Relaxed structures: Pmc21 AlGaN2(010) [wurtzite (10-10)] on Pnma SrIn2O4(101)

3 cells of AlGaN2(010) on 1 of SrIn2O4(101), with [100] along [010]; the film is strained by +4.2% and −0.8% in the plane and −1.2% along its normal. The learned potential PET-MAD placed the film on the substrate, for up to three pairs of terminations. DFT then relaxed up to 6 Å on each side of the interface, with the rest of the substrate held and the rest of the film rigid, and the same atoms of each slab alone.

The interface (24 Al, 24 Ga, 24 In, 48 N, 48 O and 12 Sr atoms), relaxed in r2SCAN+rVV10:
180
Lattice="3.2748 0 0 0 15.1403 0 0 0 57.6" pbc="T T F"
O 0.818 3.877 6.911
O 0.825 7.509 7.129
In 2.455 2.567 7.442
Sr 2.459 5.76 7.547
O 0.818 1.218 8.036
In 0.818 8.893 8.482
O 0.819 10.996 8.855
In 2.457 12.253 9.442
O 2.456 3.165 9.501
O 0.819 5.913 9.703
Sr 2.456 0.645 9.849
O 2.456 8.71 9.89
O 0.819 13.625 9.885
In 0.819 3.832 10.604
In 2.457 6.667 10.94
Sr 0.819 9.859 11.536
O 2.456 11.816 11.53
O 0.818 1.869 11.733
O 2.457 4.697 11.876
O 0.819 7.322 12.205
In 0.819 13.227 12.171
O 2.456 14.523 12.55
In 2.456 1.473 13.142
O 2.456 9.432 13.333
Sr 0.819 4.97 13.724
In 0.819 8.151 14.187
O 0.819 12.355 14.199
O 0.819 0.831 14.541
O 2.456 3.172 14.451
O 2.456 6.787 14.792
In 2.456 10.992 14.805
Sr 2.456 14.173 15.268
O 0.819 9.711 15.659
In 0.819 2.53 15.85
O 0.819 4.62 16.441
In 2.456 5.968 16.832
O 2.456 11.904 16.776
O 0.819 14.543 17.169
O 2.456 2.146 17.292
O 0.819 7.339 17.482
Sr 2.456 9.276 17.549
In 0.819 12.502 18.046
In 2.456 0.26 18.422
Sr 0.819 3.486 18.919
O 2.456 5.423 18.985
O 0.819 10.616 19.176
O 2.456 13.36 19.298
In 0.819 6.794 19.636
O 0.819 0.858 19.692
O 2.456 8.142 20.026
In 2.456 10.232 20.618
O 2.456 3.051 20.809
Sr 0.819 13.729 21.2
In 0.819 1.77 21.663
O 0.819 5.974 21.676
O 2.456 11.931 21.927
O 0.819 9.59 22.017
O 2.456 0.406 22.268
In 2.456 4.611 22.281
Sr 2.456 7.792 22.744
O 0.819 3.33 23.135
In 0.819 11.289 23.326
O 0.803 13.392 23.948
O 2.472 5.516 24.25
In 2.436 14.728 24.288
O 0.847 8.097 24.693
O 2.455 10.89 24.732
O 0.794 0.963 24.915
Sr 2.448 2.915 24.954
In 0.847 6.081 25.555
In 2.487 8.987 25.946
Sr 0.741 12.248 26.398
O 0.791 4.105 26.522
O 2.418 14.287 26.522
O 2.539 6.811 26.896
In 0.774 0.516 27.023
O 0.847 9.646 27.095
O 2.405 1.764 27.489
In 2.324 3.798 28.021
O 2.299 11.814 28.226
Sr 1.107 7.243 28.872
In 0.656 10.748 29.031
O 0.645 4.269 29.253
O 2.878 8.941 29.565
N 0.3 1.142 31.191
Ga 0.332 4.404 31.159
N 0.22 6.305 31.24
N 0.328 11.169 31.199
Ga 0.108 9.222 31.373
Ga 0.296 14.479 31.417
Al 1.938 1.753 31.896
N 1.962 3.652 31.963
Al 1.951 11.753 31.965
N 1.935 13.661 32.015
Al 1.86 6.751 32.075
N 1.762 8.629 32.181
N 1.921 1.105 33.762
Al 1.925 4.229 33.799
N 1.917 11.196 33.803
Al 1.921 14.361 33.845
N 1.887 6.114 33.855
Al 1.849 9.3 33.904
N 0.285 3.675 34.633
N 0.281 13.785 34.634
Ga 0.281 1.72 34.665
Ga 0.25 6.753 34.701
N 0.217 8.731 34.686
Ga 0.276 11.815 34.686
Ga 0.265 4.25 36.518
Ga 0.265 9.297 36.518
Ga 0.265 14.344 36.518
N 0.266 1.168 36.566
N 0.266 6.215 36.566
N 0.266 11.262 36.566
Al 1.903 1.734 37.391
N 1.902 3.633 37.411
Al 1.903 6.781 37.391
N 1.902 8.679 37.411
Al 1.903 11.827 37.391
N 1.902 13.726 37.411
N 1.903 1.108 39.17
Al 1.902 4.256 39.191
N 1.903 6.155 39.17
Al 1.902 9.303 39.191
N 1.903 11.202 39.17
Al 1.902 14.35 39.191
N 0.265 3.69 40.016
N 0.265 8.737 40.016
N 0.265 13.784 40.016
Ga 0.266 1.726 40.064
Ga 0.266 6.772 40.064
Ga 0.266 11.819 40.064
N 0.266 1.168 41.938
Ga 0.265 4.25 41.889
N 0.266 6.215 41.938
Ga 0.265 9.297 41.889
N 0.266 11.262 41.938
Ga 0.265 14.344 41.889
Al 1.903 1.734 42.762
N 1.902 3.633 42.782
Al 1.903 6.781 42.762
N 1.902 8.679 42.782
Al 1.903 11.827 42.762
N 1.902 13.726 42.782
N 1.903 1.108 44.541
N 1.903 6.155 44.541
N 1.903 11.202 44.541
Al 1.902 4.256 44.563
Al 1.902 9.303 44.563
Al 1.902 14.35 44.563
Ga 0.266 1.726 45.436
N 0.265 3.69 45.387
Ga 0.266 6.772 45.436
N 0.265 8.737 45.387
Ga 0.266 11.819 45.436
N 0.265 13.784 45.387
N 0.265 1.159 47.309
Ga 0.264 4.231 47.269
N 0.265 6.206 47.309
Ga 0.264 9.278 47.269
N 0.265 11.252 47.309
Ga 0.264 14.325 47.269
Al 1.902 1.736 48.082
N 1.902 3.624 48.142
Al 1.902 6.783 48.082
N 1.902 8.671 48.142
Al 1.902 11.83 48.082
N 1.902 13.718 48.142
N 1.901 1.084 49.913
N 1.901 6.13 49.913
N 1.901 11.177 49.913
Al 1.903 4.234 49.993
Al 1.903 9.281 49.993
Al 1.903 14.328 49.993
Ga 0.263 1.879 50.513
Ga 0.263 6.926 50.513
Ga 0.263 11.973 50.513
N 0.265 3.688 50.688
N 0.265 8.734 50.688
N 0.265 13.781 50.688

The strained slab of Pmc21 AlGaN2(010) [wurtzite (10-10)] alone (24 Al, 24 Ga and 48 N atoms), relaxed in r2SCAN+rVV10:
96
Lattice="3.2748 0 0 0 15.1403 0 0 0 33.6" pbc="T T F"
N 0.267 1.153 7.092
N 0.267 6.2 7.092
N 0.267 11.247 7.092
Ga 0.267 4.393 7.256
Ga 0.267 9.44 7.255
Ga 0.267 14.486 7.256
Al 1.904 1.702 7.779
Al 1.904 6.749 7.779
Al 1.904 11.796 7.779
N 1.904 3.6 7.864
N 1.904 8.646 7.863
N 1.904 13.693 7.863
N 1.904 1.102 9.639
N 1.904 6.149 9.639
N 1.904 11.196 9.639
Al 1.904 4.263 9.688
Al 1.904 9.309 9.688
Al 1.904 14.356 9.688
Ga 0.267 1.716 10.505
N 0.267 3.689 10.469
Ga 0.267 6.763 10.505
N 0.267 8.735 10.469
Ga 0.267 11.81 10.505
N 0.267 13.782 10.469
Ga 0.267 4.256 12.342
Ga 0.267 9.303 12.342
Ga 0.267 14.349 12.342
N 0.267 1.174 12.39
N 0.267 6.221 12.39
N 0.267 11.268 12.39
Al 1.905 1.74 13.215
N 1.904 3.639 13.235
Al 1.905 6.787 13.215
N 1.904 8.685 13.235
Al 1.905 11.833 13.215
N 1.904 13.732 13.235
N 1.905 1.114 14.994
Al 1.904 4.262 15.015
N 1.905 6.161 14.994
Al 1.904 9.309 15.015
N 1.905 11.208 14.994
Al 1.904 14.356 15.015
N 0.266 3.696 15.84
N 0.266 8.743 15.84
N 0.266 13.79 15.84
Ga 0.267 1.732 15.888
Ga 0.267 6.778 15.888
Ga 0.267 11.825 15.888
Ga 0.267 4.256 17.713
Ga 0.267 9.303 17.713
Ga 0.267 14.349 17.713
N 0.267 1.174 17.762
N 0.267 6.221 17.762
N 0.267 11.268 17.762
Al 1.905 1.74 18.586
N 1.904 3.639 18.607
Al 1.905 6.787 18.586
N 1.904 8.685 18.607
Al 1.905 11.833 18.586
N 1.904 13.732 18.607
N 1.905 1.114 20.365
Al 1.904 4.262 20.387
N 1.905 6.161 20.365
Al 1.904 9.309 20.387
N 1.905 11.208 20.365
Al 1.904 14.356 20.387
N 0.266 3.696 21.211
N 0.266 8.743 21.211
N 0.266 13.79 21.211
Ga 0.267 1.732 21.26
Ga 0.267 6.778 21.26
Ga 0.267 11.825 21.26
N 0.266 1.165 23.133
Ga 0.266 4.237 23.093
N 0.266 6.212 23.133
Ga 0.266 9.284 23.093
N 0.266 11.258 23.133
Ga 0.266 14.331 23.093
Al 1.904 1.742 23.906
Al 1.904 6.789 23.906
Al 1.904 11.836 23.906
N 1.903 3.63 23.967
N 1.903 8.677 23.967
N 1.903 13.724 23.967
N 1.902 1.089 25.737
N 1.902 6.136 25.737
N 1.902 11.183 25.737
Al 1.904 4.24 25.817
Al 1.904 9.287 25.817
Al 1.904 14.334 25.817
Ga 0.264 1.885 26.337
Ga 0.264 6.932 26.337
Ga 0.264 11.979 26.337
N 0.266 3.693 26.512
N 0.266 8.74 26.512
N 0.266 13.787 26.512
